Relaxed structures: Fm-3m YB12(110) on Fm-3m Al(111)

3 cells of YB12(110) on 17 of Al(111), with [001] along [2-31]; the film is strained by +0.7% and −2.8% in the plane and +0.2% along its normal. The learned potential PET-MAD placed the film on the substrate, for up to three pairs of terminations. DFT then relaxed up to 6 Å on each side of the interface, with the rest of the substrate held and the rest of the film rigid, and the same atoms of each slab alone.

The interface (102 Al, 144 B and 12 Y atoms), relaxed in r2SCAN+rVV10:
258
Lattice="-1.4063 7.3076 0 -15.4698 -2.4359 0 0 0 38.4" pbc="T T F"
Al -14.065 -1.633 7.69
Al -11.252 -1.633 7.69
Al -15.472 0.803 7.69
Al -12.659 0.803 7.69
Al -9.846 0.803 7.69
Al -7.034 0.803 7.69
Al -4.221 0.803 7.69
Al -1.408 0.803 7.69
Al -14.065 3.239 7.69
Al -11.252 3.239 7.69
Al -8.44 3.239 7.69
Al -5.627 3.239 7.69
Al -2.814 3.239 7.69
Al -9.846 5.675 7.69
Al -7.034 5.675 7.69
Al -4.221 5.675 7.69
Al -1.408 5.675 7.69
Al -15.468 -0.816 10.008
Al -12.655 -0.816 10.008
Al -9.843 -0.816 10.008
Al -7.03 -0.816 10.008
Al -14.062 1.62 10.008
Al -11.249 1.62 10.008
Al -8.437 1.62 10.008
Al -5.624 1.62 10.008
Al -2.811 1.62 10.008
Al -15.468 4.056 10.008
Al -12.655 4.056 10.008
Al -9.843 4.056 10.008
Al -7.03 4.056 10.008
Al -4.217 4.056 10.008
Al -1.405 4.056 10.008
Al -5.624 6.492 10.008
Al -2.811 6.492 10.008
Al -14.063 0 12.305
Al -11.251 0 12.305
Al -8.438 0 12.305
Al -5.625 0 12.305
Al -2.813 0 12.305
Al 0 0 12.305
Al -15.47 2.436 12.305
Al -12.657 2.436 12.305
Al -9.844 2.436 12.305
Al -7.032 2.436 12.305
Al -4.219 2.436 12.305
Al -1.406 2.436 12.305
Al -14.063 4.872 12.305
Al -11.251 4.872 12.305
Al -8.438 4.872 12.305
Al -5.625 4.872 12.305
Al -2.813 4.872 12.305
Al -14.063 -1.624 14.601
Al -11.251 -1.624 14.601
Al -15.47 0.812 14.601
Al -12.657 0.812 14.601
Al -9.844 0.812 14.601
Al -7.032 0.812 14.601
Al -4.219 0.812 14.601
Al -1.406 0.812 14.601
Al -14.063 3.248 14.601
Al -11.251 3.248 14.601
Al -8.438 3.248 14.601
Al -5.625 3.248 14.601
Al -2.813 3.248 14.601
Al -9.844 5.684 14.601
Al -7.032 5.684 14.601
Al -4.219 5.684 14.601
Al -1.406 5.684 14.601
Al -12.657 3.919 16.739
Al -2.96 6.385 16.735
Al -15.485 -0.772 16.826
Al -9.595 -0.674 16.774
Al -2.746 1.616 16.844
Al -12.582 -0.787 16.895
Al -8.329 1.738 16.899
Al -15.418 4.063 16.879
Al -14.096 1.605 16.993
Al -5.609 1.606 16.97
Al -4.229 3.99 17.029
Al -6.988 4.114 16.985
Al -1.43 4.075 16.997
Al -9.794 4.174 17.058
Al -5.66 6.492 17.079
Al -11.174 1.628 17.164
Al -6.926 -0.713 17.828
Al -12.23 5.427 18.692
Al -1.698 7.189 18.723
Al -14.176 -0.087 19.14
Al -9.082 0.683 19.177
Al -3.896 1.523 19.181
Al -15.79 2.155 19.511
Al -13.183 2.509 19.487
Al -8.07 3.29 19.469
Al -5.528 3.771 19.514
Al -2.851 4.155 19.538
Al -10.689 2.91 19.612
Al -4.489 6.276 19.649
Al -14.798 4.651 19.779
Al -9.785 5.384 19.765
Al -6.436 1.096 19.911
Al -11.581 0.244 20.013
Al -1.255 1.911 19.99
B -15.118 0.659 21.051
B -13.393 0.882 21.064
B -9.952 1.445 21.114
B -8.238 1.721 21.09
B -4.809 2.308 21.067
B -3.083 2.525 21.069
Y -7.188 5.734 21.22
Y -12.353 4.87 21.407
Y -2.034 6.519 21.388
B -16.206 1.827 21.938
B -7.624 3.193 21.924
B -5.907 3.475 21.909
B -15.762 -0.672 22.042
B -7.127 0.662 21.993
B -5.445 0.941 21.991
B -1.982 1.492 22.035
B -12.773 2.331 21.967
B -11.05 2.635 21.953
B -2.462 3.984 21.953
B -14.934 4.524 22.02
B -9.792 5.332 21.996
B -4.613 6.16 21.959
B -12.292 -0.141 22.052
B -10.6 0.11 22.061
B -4.347 -0.119 22.843
B -8.683 4.232 22.847
B -5.295 4.779 22.821
B -14.656 -1.725 22.896
B -12.909 -1.436 22.932
B -9.491 -0.922 22.902
B -7.735 -0.635 22.885
B -2.598 0.188 22.907
B -11.665 1.267 22.942
B -6.526 2.088 22.894
B -1.37 2.902 22.936
B -15.594 3.126 22.863
B -13.853 3.383 22.884
B -10.429 3.941 22.866
B -3.548 5.029 22.858
Y -14.259 0.84 23.689
Y -9.097 1.659 23.682
Y -3.944 2.469 23.677
B -16.696 4.203 23.816
B -13.213 4.761 23.823
B -11.536 5.009 23.825
B -8.048 5.589 23.792
B -6.39 5.831 23.782
B -2.9 6.393 23.81
B -11.651 1.265 24.645
B -6.51 2.075 24.614
B -1.356 2.889 24.64
B -14.638 -1.722 24.69
B -12.892 -1.441 24.707
B -9.478 -0.913 24.691
B -7.735 -0.623 24.677
B -4.326 -0.09 24.657
B -2.583 0.186 24.69
B -15.595 3.131 24.681
B -13.848 3.38 24.695
B -10.427 3.941 24.677
B -8.685 4.201 24.669
B -5.284 4.757 24.653
B -3.54 5.012 24.678
B -15.707 -0.659 25.511
B -12.307 -0.117 25.544
B -10.548 0.146 25.516
B -7.153 0.699 25.53
B -5.394 0.97 25.497
B -1.995 1.503 25.542
B -16.187 1.823 25.531
B -12.782 2.329 25.535
B -11.024 2.64 25.535
B -7.625 3.141 25.521
B -5.869 3.444 25.515
B -2.475 3.958 25.532
B -14.93 4.496 25.6
B -9.762 5.312 25.59
B -4.627 6.122 25.585
B -15.104 0.718 26.437
B -13.425 0.957 26.437
B -9.947 1.529 26.437
B -8.268 1.769 26.437
B -4.79 2.341 26.437
B -3.112 2.581 26.437
Y -12.388 4.898 26.439
Y -7.231 5.71 26.439
Y -2.075 6.522 26.439
B -15.726 -0.728 27.29
B -12.326 -0.106 27.33
B -10.569 0.084 27.29
B -7.17 0.706 27.33
B -5.412 0.896 27.29
B -2.013 1.518 27.33
B -16.205 1.873 27.293
B -12.781 2.323 27.327
B -11.049 2.685 27.293
B -7.624 3.135 27.327
B -5.892 3.497 27.293
B -2.468 3.947 27.327
B -14.897 4.502 27.334
B -9.74 5.314 27.334
B -4.583 6.126 27.334
B -11.551 1.269 28.115
B -6.395 2.081 28.115
B -1.238 2.893 28.115
B -14.687 -1.778 28.186
B -12.969 -1.386 28.222
B -9.531 -0.966 28.186
B -7.812 -0.574 28.222
B -4.374 -0.154 28.186
B -2.656 0.238 28.222
B -15.634 3.165 28.223
B -13.874 3.33 28.2
B -10.477 3.977 28.223
B -8.718 4.142 28.2
B -5.321 4.789 28.223
B -3.561 4.954 28.2
Y -14.256 0.815 29.011
Y -9.099 1.627 29.011
Y -3.943 2.439 29.011
B -11.656 5.014 29.102
B -6.499 5.826 29.102
B -1.343 6.638 29.102
B -13.339 4.763 29.248
B -8.182 5.575 29.248
B -3.026 6.387 29.248
B -11.456 1.308 29.84
B -6.299 2.12 29.84
B -1.143 2.932 29.84
B -12.94 -1.224 30.047
B -7.784 -0.412 30.047
B -2.627 0.4 30.047
B -13.844 3.185 30.007
B -8.687 3.997 30.007
B -3.531 4.809 30.007
B -14.679 -1.929 30.146
B -9.523 -1.118 30.146
B -4.366 -0.306 30.146
B -15.713 3.372 30.159
B -10.556 4.184 30.159
B -5.4 4.996 30.159
B -10.833 -0.142 30.584
B -5.677 0.67 30.584
B -0.52 1.482 30.584
B -11.413 2.863 30.587
B -6.256 3.675 30.587
B -1.1 4.487 30.587
B -14.543 4.564 30.603
B -9.386 5.375 30.603
B -4.23 6.187 30.603
B -12.431 0.267 30.782
B -7.274 1.079 30.782
B -2.118 1.891 30.782
B -12.779 1.961 30.759
B -7.622 2.773 30.759
B -2.466 3.585 30.759

The strained slab of Fm-3m YB12(110) alone (144 B and 12 Y atoms), relaxed in r2SCAN+rVV10:
156
Lattice="-1.4063 7.3076 0 -15.4698 -2.4359 0 0 0 23.04" pbc="T T F"
Y -12.479 4.867 6.662
Y -7.322 5.679 6.662
Y -2.166 6.491 6.662
B -13.644 0.69 6.796
B -8.487 1.502 6.796
B -3.331 2.314 6.796
B -15.279 0.829 6.872
B -10.123 1.641 6.872
B -4.966 2.453 6.872
B -11.256 2.718 7.348
B -6.099 3.53 7.348
B -0.943 4.342 7.348
B -12.335 -0.075 7.391
B -7.179 0.737 7.391
B -2.022 1.549 7.391
B -15.779 -0.792 7.492
B -10.622 0.02 7.492
B -5.466 0.832 7.492
B -14.796 4.5 7.484
B -9.639 5.312 7.484
B -4.483 6.124 7.484
B -12.856 2.22 7.591
B -7.699 3.032 7.591
B -2.543 3.844 7.591
B -15.746 3.259 8.241
B -10.589 4.071 8.241
B -5.433 4.883 8.241
B -14.681 -1.897 8.282
B -9.524 -1.085 8.282
B -4.368 -0.273 8.282
B -12.961 -1.395 8.356
B -7.805 -0.583 8.356
B -2.648 0.229 8.356
B -11.527 1.274 8.35
B -6.37 2.086 8.35
B -1.214 2.898 8.35
B -13.962 3.277 8.422
B -8.805 4.088 8.422
B -3.648 4.9 8.422
B -13.314 4.743 9.216
B -8.157 5.554 9.216
B -3.001 6.366 9.216
B -11.644 4.988 9.282
B -6.488 5.8 9.282
B -1.331 6.612 9.282
Y -14.263 0.803 9.354
Y -9.107 1.615 9.354
Y -3.95 2.426 9.354
B -12.945 -1.424 10.135
B -7.789 -0.612 10.135
B -2.632 0.2 10.135
B -11.613 1.242 10.105
B -6.457 2.054 10.105
B -1.3 2.866 10.105
B -15.619 3.118 10.098
B -10.463 3.93 10.098
B -5.306 4.742 10.098
B -14.684 -1.773 10.15
B -9.527 -0.961 10.15
B -4.37 -0.149 10.15
B -13.875 3.351 10.189
B -8.718 4.163 10.189
B -3.562 4.975 10.189
B -15.725 -0.709 11.009
B -12.326 -0.118 11.008
B -10.568 0.103 11.009
B -7.169 0.694 11.008
B -5.412 0.915 11.009
B -2.013 1.505 11.008
B -16.195 1.821 11.003
B -12.781 2.297 11.016
B -11.038 2.633 11.003
B -7.624 3.109 11.016
B -5.882 3.445 11.003
B -2.468 3.921 11.016
B -14.928 4.487 11.063
B -9.771 5.299 11.063
B -4.614 6.111 11.063
B -15.124 0.697 11.927
B -13.446 0.937 11.927
B -9.968 1.509 11.927
B -8.289 1.748 11.927
B -4.811 2.321 11.927
B -3.133 2.56 11.927
Y -12.409 4.877 11.929
Y -7.252 5.689 11.929
Y -2.096 6.501 11.929
B -15.746 -0.749 12.78
B -12.347 -0.127 12.82
B -10.59 0.063 12.78
B -7.191 0.685 12.82
B -5.433 0.875 12.78
B -2.034 1.497 12.82
B -16.226 1.852 12.783
B -12.802 2.302 12.817
B -11.069 2.664 12.783
B -7.645 3.114 12.817
B -5.913 3.476 12.783
B -2.489 3.926 12.817
B -14.917 4.481 12.824
B -9.761 5.293 12.824
B -4.604 6.105 12.824
B -11.572 1.249 13.605
B -6.416 2.061 13.605
B -1.259 2.873 13.605
B -14.708 -1.799 13.675
B -12.99 -1.407 13.712
B -9.552 -0.987 13.675
B -7.833 -0.595 13.712
B -4.395 -0.175 13.675
B -2.677 0.217 13.712
B -15.655 3.144 13.713
B -13.895 3.309 13.69
B -10.498 3.956 13.713
B -8.738 4.121 13.69
B -5.342 4.768 13.713
B -3.582 4.933 13.69
Y -14.277 0.794 14.501
Y -9.12 1.606 14.501
Y -3.964 2.418 14.501
B -11.677 4.993 14.592
B -6.52 5.805 14.592
B -1.364 6.617 14.592
B -13.359 4.742 14.739
B -8.203 5.554 14.739
B -3.046 6.366 14.739
B -11.476 1.287 15.331
B -6.32 2.099 15.331
B -1.163 2.911 15.331
B -12.961 -1.244 15.537
B -7.804 -0.432 15.537
B -2.648 0.379 15.537
B -13.865 3.164 15.498
B -8.708 3.976 15.498
B -3.552 4.788 15.498
B -14.7 -1.95 15.636
B -9.544 -1.138 15.636
B -4.387 -0.326 15.636
B -15.734 3.351 15.649
B -10.577 4.163 15.649
B -5.421 4.975 15.649
B -10.854 -0.163 16.074
B -5.698 0.649 16.074
B -0.541 1.461 16.074
B -11.434 2.842 16.077
B -6.277 3.654 16.077
B -14.564 4.543 16.093
B -1.121 4.466 16.077
B -9.407 5.355 16.093
B -4.25 6.167 16.093
B -12.8 1.94 16.25
B -7.643 2.752 16.25
B -2.487 3.564 16.25
B -12.452 0.247 16.272
B -7.295 1.059 16.272
B -2.138 1.87 16.272
